Relaxed surfaces of BaTaN2 (P4/nmm)

Miller indices refer to the conventional cell with roughly a = 4.0 Å, c = 8.3 Å. A slab's termination, or an adsorbate's site, needn't be the most stable one. Unless it was free, the lattice is the bulk crystal's, which may come from another functional.

A (001) slab (2 Ba, 4 N and 2 Ta atoms, net moment 0.5 μB), relaxed in RPBE with the first 5 atoms held:
8
Lattice="4.1104 0 0 0 4.1104 0 0 0 21.7035" pbc="T T F"
Ba 1.028 1.028 6.503
N 3.083 3.083 7.072
Ta 3.083 3.083 8.944
N 3.083 1.028 9.602
N 1.028 3.083 9.602
Ta 1.028 1.028 10.216
N 1.028 1.028 12.093
Ba 3.083 3.083 12.657

A (001) slab with N added as an adsorbate (4 Ba, 9 N and 4 Ta atoms), relaxed in RPBE with the first 10 atoms held:
17
Lattice="4.1104 4.1104 0 -4.1104 4.1104 0 0 0 21.7035" pbc="T T F"
Ba 1.028 1.028 6.503
Ba 1.028 5.138 6.503
N -1.028 3.083 7.072
N 3.083 3.083 7.072
Ta -1.028 3.083 8.944
Ta 3.083 3.083 8.944
N -1.028 1.028 9.602
N -3.083 3.083 9.602
N 1.028 3.083 9.602
N -1.028 5.138 9.602
Ta 1.027 1.028 10.247
Ta 1.028 5.138 10.248
N 1.028 1.028 12.125
N 1.028 5.138 12.128
Ba -1.031 3.082 12.815
Ba 3.079 3.084 12.815
N 1.031 5.138 13.471
